Relaxed structures: P42/mnm V8N(210) on P4/mmm PdHg(101)

1 cell of V8N(210) on 4 of PdHg(101), with [001] along [010]; the film is strained by +2.6% and +0.1% in the plane and −1.1% along its normal. The learned potential PET-MAD placed the film on the substrate, for up to three pairs of terminations. DFT then relaxed up to 6 Å on each side of the interface, with the rest of the substrate held and the rest of the film rigid, and the same atoms of each slab alone.

The interface (20 Hg, 6 N, 20 Pd and 48 V atoms), relaxed in r2SCAN+rVV10:
94
Lattice="3.0299 0 0 0 19.4113 0 0 0 35.84" pbc="T T F"
Hg 1.507 4.413 6.819
Hg 1.507 9.266 6.819
Hg 1.507 14.119 6.819
Hg 1.507 18.972 6.819
Pd 3.023 2.018 7.093
Pd 3.023 6.87 7.093
Pd 3.023 11.723 7.093
Pd 3.023 16.576 7.093
Pd 3.029 3.997 9.335
Pd 3.029 8.85 9.335
Pd 3.029 13.703 9.335
Pd 3.029 18.555 9.335
Hg 1.511 1.539 9.353
Hg 1.511 6.392 9.353
Hg 1.511 11.245 9.353
Hg 1.511 16.098 9.353
Pd 0 1.069 11.683
Hg 1.515 3.496 11.683
Pd 0 5.922 11.683
Hg 1.515 8.349 11.683
Pd 0 10.775 11.683
Hg 1.515 13.201 11.683
Pd 0 15.628 11.683
Hg 1.515 18.054 11.683
Pd 0.002 3.046 14.034
Hg 1.516 5.551 13.995
Pd 0 7.972 13.954
Hg 1.517 15.209 13.998
Pd 0.001 17.599 14.021
Hg 1.516 0.651 14.136
Pd 0.002 12.761 14.108
Hg 1.516 10.397 14.245
Pd 0.003 5.152 16.274
Hg 1.513 7.997 16.299
Pd 0.003 15.122 16.322
Hg 1.519 2.681 16.412
Hg 1.516 17.988 16.38
Hg 1.519 12.601 16.557
Pd 0.005 10.346 17.719
Pd 0.005 0.703 17.939
V 1.52 5.966 18.265
V 1.519 15.8 18.267
V 0.005 3.534 18.662
V 0.005 13.673 18.791
V 1.52 8.572 18.939
V 1.521 18.332 19.168
V 1.52 11.733 19.35
N 0.005 5.304 19.375
V 1.52 1.885 19.76
V 0.005 16.431 20.029
V 0.005 7.097 20.137
V 1.52 4.809 20.678
V 1.519 14.439 20.701
V 0.005 9.81 20.844
V 0.005 19.404 20.807
N 1.52 11.151 21.164
V 0.003 2.828 21.627
V 0.005 12.459 21.622
V 1.52 7.822 21.887
V 1.519 17.425 21.883
V 1.519 1.011 22.601
V 0.004 15.12 22.579
V 0.004 5.83 22.692
V 1.52 10.559 23.006
N 0.004 16.947 23.17
V 1.517 3.933 23.266
V 0.005 8.636 23.682
V 1.52 13.475 23.671
V 0.005 18.77 23.773
V 1.519 16.502 24.436
V 1.519 6.714 24.507
V 0.002 2.04 24.66
V 0.005 11.621 24.684
N 1.516 3.337 25.079
V 0.006 14.476 25.448
V 0.001 4.634 25.494
V 1.519 0.018 25.621
V 1.517 9.672 25.726
V 0.004 7.447 26.339
V 0.005 17.486 26.435
V 1.52 12.613 26.467
V 1.517 2.737 26.903
N 0.002 9.314 27.081
V 1.523 15.553 27.082
V 1.518 5.686 27.371
V 0.004 0.768 27.458
V 0.002 11.12 27.683
V 1.519 8.489 28.116
V 0.006 13.766 28.334
V 1.52 18.287 28.27
V 3.027 3.975 28.374
V 0.002 6.566 29.045
N 1.518 14.902 29.012
V 0.004 16.234 28.984

The strained slab of P42/mnm V8N(210) alone (6 N and 48 V atoms), relaxed in r2SCAN+rVV10:
54
Lattice="3.0299 0 0 0 19.4113 0 0 0 24" pbc="T T F"
V 1.519 5.708 6.592
V 1.519 15.548 6.597
V 0.004 3.446 7.041
V 0.004 13.703 7.197
V 1.519 8.614 7.312
V 1.519 18.407 7.593
N 0.004 5.257 7.687
V 1.519 11.796 7.75
V 1.519 1.874 8.182
V 0.004 7.108 8.34
V 0.004 16.43 8.261
V 1.519 4.775 8.983
V 1.519 14.474 9.075
V 0.004 9.792 9.172
V 0.004 19.392 9.155
N 1.519 11.156 9.524
V 0.003 2.845 10.005
V 0.004 12.474 9.95
V 1.519 7.814 10.166
V 1.519 17.409 10.19
V 0.004 15.153 10.92
V 1.519 1.032 10.961
V 0.003 5.864 11.021
V 1.519 10.563 11.344
N 0.004 16.977 11.5
V 1.517 3.971 11.604
V 0.004 8.655 12.017
V 1.52 13.494 12.006
V 0.004 18.789 12.107
V 1.519 6.733 12.842
V 1.518 16.521 12.771
V 0.002 2.059 12.995
V 0.004 11.64 13.018
N 1.516 3.356 13.414
V 0.001 4.653 13.828
V 0.005 14.495 13.783
V 1.519 0.037 13.956
V 1.516 9.691 14.061
V 0.003 7.466 14.674
V 1.52 12.632 14.802
V 0.005 17.505 14.77
V 1.517 2.756 15.238
N 0.001 9.333 15.415
V 1.522 15.572 15.416
V 1.517 5.705 15.706
V 0.003 0.787 15.792
V 0.001 11.139 16.017
V 1.519 8.508 16.45
V 1.52 18.306 16.605
V 3.027 3.994 16.709
V 0.006 13.785 16.669
N 1.518 14.921 17.347
V 0.004 16.253 17.319
V 0.001 6.585 17.38

The interface (20 Hg, 6 N, 20 Pd and 48 V atoms), relaxed in r2SCAN+rVV10:
94
Lattice="3.0299 0 0 0 19.4113 0 0 0 35.84" pbc="T T F"
Hg 1.507 4.413 6.879
Hg 1.507 9.266 6.879
Hg 1.507 14.119 6.879
Hg 1.507 18.972 6.879
Pd 3.023 2.018 7.153
Pd 3.023 6.87 7.153
Pd 3.023 11.723 7.153
Pd 3.023 16.576 7.153
Hg 1.511 1.539 9.413
Pd 3.029 3.997 9.394
Hg 1.511 6.392 9.413
Pd 3.029 8.85 9.394
Hg 1.511 11.245 9.413
Pd 3.029 13.703 9.394
Hg 1.511 16.098 9.413
Pd 3.029 18.555 9.394
Pd 0 1.069 11.743
Hg 1.515 3.496 11.743
Pd 0 5.922 11.743
Hg 1.515 8.349 11.743
Pd 0 10.775 11.743
Hg 1.515 13.201 11.743
Pd 0 15.628 11.743
Hg 1.515 18.054 11.743
Pd 0 12.692 13.945
Pd 0.002 2.92 13.961
Pd 3.028 7.835 14
Pd 3.028 17.497 14.001
Hg 1.515 5.338 14.272
Hg 1.513 10.33 14.312
Hg 1.516 0.576 14.355
Hg 1.514 15.084 14.393
Hg 1.51 7.526 16.286
Hg 1.509 17.535 16.317
Hg 3.019 3.033 16.581
Hg 3.022 12.708 16.561
Pd 3.026 9.879 16.735
Pd 3.021 0.307 17.455
Pd 1.507 14.858 17.493
Pd 1.506 5.115 17.702
V 3.023 16.701 18.525
V 3.022 7.11 18.559
V 1.504 2.083 18.723
V 1.507 11.669 18.66
N 3.022 10.384 18.835
V 1.506 18.602 19.286
V 1.507 9.166 19.44
V 3.022 13.8 19.417
V 3.021 4.026 19.627
V 1.506 6.421 20.279
V 1.506 15.718 20.311
V 3.02 1.079 20.369
V 3.021 11.05 20.738
N 1.505 4.586 20.873
V 3.02 17.592 21.017
V 3.021 8.112 21.376
V 1.505 12.941 21.352
V 1.505 2.748 21.479
V 3.02 5.032 22.159
V 3.019 14.859 22.187
V 1.505 0.104 22.366
V 1.505 9.939 22.373
N 3.019 18.212 22.804
V 1.504 7.09 23.18
V 1.504 16.903 23.224
V 3.02 2.134 23.37
V 3.019 11.966 23.395
V 1.504 14.22 24.092
V 1.505 4.045 24.163
V 3.019 8.922 24.179
V 3.019 18.821 24.598
N 1.504 12.403 24.676
V 3.017 5.943 24.789
V 3.021 15.852 25.181
V 1.504 1.272 25.267
V 1.504 10.588 25.285
V 3.018 12.803 26.022
V 3.019 3.175 26.102
V 1.502 7.882 26.163
V 1.504 17.68 26.213
N 3.016 6.611 26.591
V 1.5 5.2 26.968
V 1.507 14.754 26.99
V 3.018 9.893 27.099
V 3.014 0.226 27.315
V 3.018 16.63 27.95
V 1.503 2.463 27.988
V 1.505 11.898 27.965
V 3.016 7.136 28.393
N 1.498 0.667 28.579
V 3.021 13.827 28.612
V 3.022 4.348 28.739
V 1.505 9.072 28.749
V 1.496 18.299 28.975

The strained slab of P42/mnm V8N(210) alone (6 N and 48 V atoms), relaxed in r2SCAN+rVV10:
54
Lattice="3.0299 0 0 0 19.4113 0 0 0 24" pbc="T T F"
V 3.016 16.425 6.822
V 3.017 7.186 6.851
V 1.504 1.945 6.986
N 3.017 10.385 7.001
V 1.502 11.69 6.953
V 1.501 18.486 7.476
V 1.502 9.154 7.685
V 3.016 13.73 7.69
V 3.018 3.911 7.875
V 1.503 6.386 8.433
V 1.501 15.707 8.529
V 3.018 1.03 8.587
V 3.017 11.039 8.933
N 1.503 4.551 9.046
V 3.017 17.609 9.196
V 3.018 8.086 9.578
V 1.502 12.916 9.586
V 1.503 2.715 9.7
V 3.018 4.989 10.352
V 3.017 14.838 10.431
V 1.502 0.097 10.619
V 1.502 9.919 10.586
N 3.017 18.195 11.007
V 1.502 7.057 11.38
V 1.502 16.896 11.427
V 3.018 2.119 11.587
V 3.017 11.934 11.617
V 1.502 14.2 12.302
V 1.503 4.025 12.373
V 3.017 8.902 12.389
V 3.016 18.802 12.808
N 1.501 12.383 12.886
V 3.015 5.923 12.999
V 3.019 15.832 13.391
V 1.502 1.252 13.477
V 1.502 10.568 13.495
V 3.016 12.783 14.233
V 3.017 3.155 14.312
V 1.5 7.862 14.374
V 1.502 17.66 14.424
N 3.014 6.591 14.801
V 1.498 5.18 15.178
V 1.504 14.734 15.2
V 3.016 9.873 15.309
V 3.011 0.206 15.525
V 1.501 2.443 16.198
V 1.503 11.878 16.175
V 3.016 16.61 16.16
V 3.014 7.116 16.603
N 1.496 0.647 16.789
V 3.019 13.807 16.822
V 3.02 4.328 16.949
V 1.503 9.052 16.959
V 1.493 18.279 17.185

The interface (20 Hg, 6 N, 20 Pd and 48 V atoms), relaxed in r2SCAN+rVV10:
94
Lattice="3.0299 0 0 0 19.4113 0 0 0 35.84" pbc="T T F"
Hg 1.507 4.413 6.83
Hg 1.507 9.266 6.83
Hg 1.507 14.119 6.83
Hg 1.507 18.972 6.83
Pd 3.023 2.018 7.104
Pd 3.023 6.87 7.104
Pd 3.023 11.723 7.104
Pd 3.023 16.576 7.104
Pd 3.029 3.997 9.345
Pd 3.029 8.85 9.345
Pd 3.029 13.703 9.345
Pd 3.029 18.555 9.345
Hg 1.511 1.539 9.364
Hg 1.511 6.392 9.364
Hg 1.511 11.245 9.364
Hg 1.511 16.098 9.364
Pd 0 1.069 11.694
Hg 1.515 3.496 11.694
Pd 0 5.922 11.694
Hg 1.515 8.349 11.694
Pd 0 10.775 11.694
Hg 1.515 13.201 11.694
Pd 0 15.628 11.694
Hg 1.515 18.054 11.694
Pd 0.002 17.619 13.944
Pd 3.029 7.907 13.959
Hg 1.516 0.758 14.091
Hg 1.517 5.515 14.062
Pd 0.001 12.708 14.067
Hg 1.517 15.227 14.062
Pd 0.001 3.09 14.182
Hg 1.515 10.347 14.182
Hg 1.518 18.098 16.184
Hg 1.512 8.039 16.293
Pd 0.004 14.56 16.293
Pd 0.006 5.03 16.377
Hg 1.52 12.227 16.574
Hg 1.521 2.624 16.752
Pd 0.006 10.179 17.823
Pd 0.005 0.448 17.876
V 1.519 15.437 18.207
V 1.522 5.827 18.258
N 0.005 16.702 18.46
V 0.005 13.288 18.885
V 1.521 8.348 19.001
V 1.52 17.871 19.002
V 0.006 3.764 19.078
V 1.521 11.464 19.629
V 1.521 1.309 19.702
V 0.007 6.612 20.022
N 1.521 3.1 20.27
V 0.005 16.026 20.314
V 0.007 9.576 20.503
V 1.52 14.117 20.859
V 0.006 19.09 20.867
V 1.522 4.898 20.99
V 0.006 2.674 21.643
V 0.006 12.274 21.642
V 1.522 7.656 21.881
V 1.521 17.212 21.866
N 0.007 8.965 22.293
V 1.52 0.669 22.638
V 1.522 10.28 22.669
V 0.007 5.582 22.852
V 0.005 15.147 22.887
V 1.52 12.918 23.569
V 1.522 3.645 23.655
V 0.006 18.216 23.67
V 0.006 8.338 24.08
N 1.52 14.735 24.162
V 0.003 1.746 24.317
V 1.523 6.469 24.676
V 0.008 11.282 24.694
V 1.52 16.561 24.744
V 0.005 4.474 25.479
V 0.005 14.286 25.471
V 1.523 9.457 25.712
V 1.517 19.266 25.66
N 0.001 1.139 26.154
V 1.516 2.494 26.526
V 1.524 12.347 26.516
V 0.006 17.255 26.571
V 0.003 7.502 26.739
V 1.52 5.229 27.255
V 1.522 15.254 27.383
V 0.008 10.442 27.501
V 0.002 0.56 27.948
N 1.517 7.05 28.08
V 0.007 13.328 28.159
V 0.003 3.724 28.345
V 1.521 18.05 28.369
V 1.517 8.902 28.594
V 0.002 6.309 29.043
V 0.007 16.107 29.048

The strained slab of P42/mnm V8N(210) alone (6 N and 48 V atoms), relaxed in r2SCAN+rVV10:
54
Lattice="3.0299 0 0 0 19.4113 0 0 0 24" pbc="T T F"
N 0.008 16.78 6.646
V 1.524 5.711 6.659
V 1.523 15.409 6.67
V 1.523 8.438 7.285
V 1.523 17.884 7.305
V 0.008 13.376 7.35
V 0.009 3.795 7.539
V 1.523 1.257 7.957
V 1.523 11.583 8.082
V 0.008 6.624 8.267
N 1.523 3.025 8.638
V 0.008 16.104 8.572
V 0.008 9.581 8.779
V 0.008 19.107 9.15
V 1.522 14.187 9.245
V 1.524 4.882 9.34
V 0.008 2.646 9.99
V 0.007 12.285 10.02
V 1.523 7.671 10.155
V 1.523 17.235 10.182
N 0.008 8.967 10.598
V 1.522 0.66 10.977
V 1.523 10.271 11.015
V 0.009 5.601 11.174
V 0.007 15.189 11.231
V 1.521 12.932 11.897
V 1.523 3.66 11.984
V 0.008 18.231 11.998
V 0.008 8.353 12.409
N 1.522 14.75 12.49
V 0.005 1.761 12.645
V 1.524 6.484 13.005
V 0.01 11.296 13.022
V 1.522 16.575 13.072
V 0.007 4.489 13.807
V 0.006 14.3 13.799
V 1.524 9.472 14.041
V 1.519 19.281 13.989
N 0.002 1.153 14.482
V 1.525 12.362 14.844
V 1.517 2.509 14.854
V 0.007 17.27 14.899
V 0.005 7.517 15.067
V 1.521 5.244 15.583
V 1.523 15.268 15.712
V 0.009 10.457 15.829
V 0.003 0.574 16.276
N 1.519 7.065 16.408
V 0.008 13.343 16.487
V 0.005 3.739 16.673
V 1.523 18.065 16.698
V 1.518 8.917 16.923
V 0.004 6.323 17.371
V 0.009 16.122 17.377
